Relaxed structures: Ca3As2P

In Ca3As2P, a fraction x of the Ca atoms was replaced by Sr. Every composition used one cell of 12 atoms with 6 of these sites, and the atoms and the lattice relaxed.

Ca3As2P (P-62m), relaxed in LDA (VASP):
{"group": "P-62m", "cell": {"a": 7.644, "c": 5.682}, "sites": [["As", "4h", "1/3", "2/3", 0.2247], ["Ca", "3f", 0, 0.3083, 0], ["Ca", "3g", 0, 0.6545, 0.5], ["P", "2e", 0, 0, 0.301]]}

Ca3As2P (P-62m), relaxed in r2SCAN+rVV10 (our DFT code):
{"group": "P-62m", "cell": {"a": 7.751, "c": 5.824}, "sites": [["As", "4h", "1/3", "2/3", 0.2181], ["Ca", "3f", 0, 0.3063, 0], ["Ca", "3g", 0, 0.6519, 0.5], ["P", "2e", 0, 0, 0.3051]]}

Ca3As2P (P-62m), relaxed in TM (VASP):
{"group": "P-62m", "cell": {"a": 7.743, "c": 5.803}, "sites": [["As", "4h", "1/3", "2/3", 0.2198], ["Ca", "3f", 0, 0.3069, 0], ["Ca", "3g", 0, 0.6529, 0.5], ["P", "2e", 0, 0, 0.3041]]}

Ca3As2P (P-62m), relaxed in HISS+SOC (our DFT code):
{"group": "P-62m", "cell": {"a": 7.781, "c": 5.859}, "sites": [["As", "4h", "1/3", "2/3", 0.2141], ["Ca", "3f", 0, 0.3054, 0], ["Ca", "3g", 0, 0.6517, 0.5], ["P", "2e", 0, 0, 0.3073]]}

SrCa2As2P (Amm2), relaxed in r2SCAN (our DFT code):
{"group": "Amm2", "cell": {"a": 5.988, "b": 13.681, "c": 7.937}, "sites": [["As", "8f", 0.2087, 0.1631, 0.4969], ["Ca", "2a", 0, 0, 0.6955], ["Ca", "2b", 0.5, 0, 0.3489], ["Ca", "4d", 0, 0.1532, 0.1525], ["P", "4c", 0.3072, 0, 0.0079], ["Sr", "4e", 0.5, 0.1758, 0.8235]]}

SrCa2As2P (Amm2), relaxed in r2SCAN+rVV10 (our DFT code):
{"group": "Amm2", "cell": {"a": 5.962, "b": 13.626, "c": 7.907}, "sites": [["As", "8f", 0.2094, 0.163, 0.4969], ["Ca", "2a", 0, 0, 0.6961], ["Ca", "2b", 0.5, 0, 0.3493], ["Ca", "4d", 0, 0.1533, 0.1523], ["P", "4c", 0.3065, 0, 0.0079], ["Sr", "4e", 0.5, 0.1759, 0.8234]]}

SrCa2As2P (Amm2), relaxed in TM (VASP):
{"group": "Amm2", "cell": {"a": 5.936, "b": 13.617, "c": 7.901}, "sites": [["As", "8f", 0.2111, 0.1629, 0.4967], ["Ca", "2a", 0, 0, 0.6966], ["Ca", "2b", 0.5, 0, 0.3487], ["Ca", "4d", 0, 0.1539, 0.1517], ["P", "4c", 0.3056, 0, 0.0081], ["Sr", "4e", 0.5, 0.1752, 0.8241]]}

SrCa2As2P (Amm2), relaxed in HISS+SOC (our DFT code):
{"group": "Amm2", "cell": {"a": 5.982, "b": 13.681, "c": 7.933}, "sites": [["As", "8f", 0.2074, 0.1634, 0.4972], ["Ca", "2a", 0, 0, 0.6954], ["Ca", "2b", 0.5, 0, 0.3488], ["Ca", "4d", 0, 0.153, 0.1525], ["P", "4c", 0.3086, 0, 0.0072], ["Sr", "4e", 0.5, 0.1757, 0.8238]]}

Sr3Ca3As4P2 (P-62m), relaxed in LDA (VASP):
{"group": "P-62m", "cell": {"a": 7.842, "c": 5.897}, "sites": [["As", "4h", "1/3", "2/3", 0.2099], ["Ca", "3f", 0, 0.3058, 0], ["P", "2e", 0, 0, 0.3036], ["Sr", "3g", 0, 0.6491, 0.5]]}

Sr3Ca3As4P2 (P-62m), relaxed in r2SCAN+rVV10 (our DFT code):
{"group": "P-62m", "cell": {"a": 7.951, "c": 6.034}, "sites": [["As", "4h", "1/3", "2/3", 0.2056], ["Ca", "3f", 0, 0.3052, 0], ["P", "2e", 0, 0, 0.3069], ["Sr", "3g", 0, 0.6473, 0.5]]}

Sr3Ca3As4P2 (P-62m), relaxed in TM (VASP):
{"group": "P-62m", "cell": {"a": 7.943, "c": 6.009}, "sites": [["As", "4h", "1/3", "2/3", 0.207], ["Ca", "3f", 0, 0.3048, 0], ["P", "2e", 0, 0, 0.3062], ["Sr", "3g", 0, 0.6484, 0.5]]}

Sr3Ca3As4P2 (P-62m), relaxed in HISS+SOC (our DFT code):
{"group": "P-62m", "cell": {"a": 7.978, "c": 6.047}, "sites": [["As", "4h", "1/3", "2/3", 0.2042], ["Ca", "3f", 0, 0.3054, 0], ["P", "2e", 0, 0, 0.3092], ["Sr", "3g", 0, 0.648, 0.5]]}

Sr5CaAs4P2 (Amm2), relaxed in r2SCAN (our DFT code):
{"group": "Amm2", "cell": {"a": 6.134, "b": 14.138, "c": 8.116}, "sites": [["As", "8f", 0.206, 0.1631, 0.5043], ["Ca", "2a", 0, 0, 0.6931], ["P", "4c", 0.3131, 0, 0.994], ["Sr", "2b", 0.5, 0, 0.3511], ["Sr", "4d", 0, 0.1515, 0.1503], ["Sr", "4e", 0.5, 0.1764, 0.8251]]}

Sr5CaAs4P2 (Amm2), relaxed in r2SCAN+rVV10 (our DFT code):
{"group": "Amm2", "cell": {"a": 6.105, "b": 14.082, "c": 8.08}, "sites": [["As", "8f", 0.2067, 0.1631, 0.5043], ["Ca", "2a", 0, 0, 0.6936], ["P", "4c", 0.3124, 0, 0.9938], ["Sr", "2b", 0.5, 0, 0.3512], ["Sr", "4d", 0, 0.1515, 0.1501], ["Sr", "4e", 0.5, 0.1767, 0.8252]]}

Sr5CaAs4P2 (Amm2), relaxed in TM (VASP):
{"group": "Amm2", "cell": {"a": 6.079, "b": 14.073, "c": 8.073}, "sites": [["As", "8f", 0.2081, 0.1631, 0.5042], ["Ca", "2a", 0, 0, 0.6931], ["P", "4c", 0.3115, 0, 0.9936], ["Sr", "2b", 0.5, 0, 0.3495], ["Sr", "4d", 0, 0.1519, 0.1506], ["Sr", "4e", 0.5, 0.1762, 0.8261]]}

Sr5CaAs4P2 (Amm2), relaxed in HISS+SOC (our DFT code):
{"group": "Amm2", "cell": {"a": 6.118, "b": 14.11, "c": 8.103}, "sites": [["As", "8f", 0.2047, 0.1634, 0.5039], ["Ca", "2a", 0, 0, 0.6935], ["P", "4c", 0.3141, 0, 0.9945], ["Sr", "2b", 0.5, 0, 0.351], ["Sr", "4d", 0, 0.1515, 0.1504], ["Sr", "4e", 0.5, 0.1761, 0.8251]]}

Sr3As2P (P-62m), relaxed in r2SCAN (our DFT code):
{"group": "P-62m", "cell": {"a": 8.218, "c": 6.169}, "sites": [["As", "4h", "1/3", "2/3", 0.2069], ["P", "2e", 0, 0, 0.3153], ["Sr", "3f", 0, 0.3031, 0], ["Sr", "3g", 0, 0.6486, 0.5]]}

Sr3As2P (P-62m), relaxed in LDA (VASP):
{"group": "P-62m", "cell": {"a": 8.073, "c": 5.995}, "sites": [["As", "4h", "1/3", "2/3", 0.2123], ["P", "2e", 0, 0, 0.3117], ["Sr", "3f", 0, 0.3039, 0], ["Sr", "3g", 0, 0.6498, 0.5]]}

Sr3As2P (P-62m), relaxed in r2SCAN+rVV10 (our DFT code):
{"group": "P-62m", "cell": {"a": 8.184, "c": 6.137}, "sites": [["As", "4h", "1/3", "2/3", 0.2076], ["P", "2e", 0, 0, 0.3146], ["Sr", "3f", 0, 0.3029, 0], ["Sr", "3g", 0, 0.6483, 0.5]]}

Sr3As2P (P-62m), relaxed in TM (VASP):
{"group": "P-62m", "cell": {"a": 8.177, "c": 6.112}, "sites": [["As", "4h", "1/3", "2/3", 0.209], ["P", "2e", 0, 0, 0.3138], ["Sr", "3f", 0, 0.3037, 0], ["Sr", "3g", 0, 0.6496, 0.5]]}

Sr3As2P (P-62m), relaxed in HISS+SOC (our DFT code):
{"group": "P-62m", "cell": {"a": 8.2, "c": 6.15}, "sites": [["As", "4h", "1/3", "2/3", 0.2052], ["P", "2e", 0, 0, 0.3162], ["Sr", "3f", 0, 0.303, 0], ["Sr", "3g", 0, 0.649, 0.5]]}
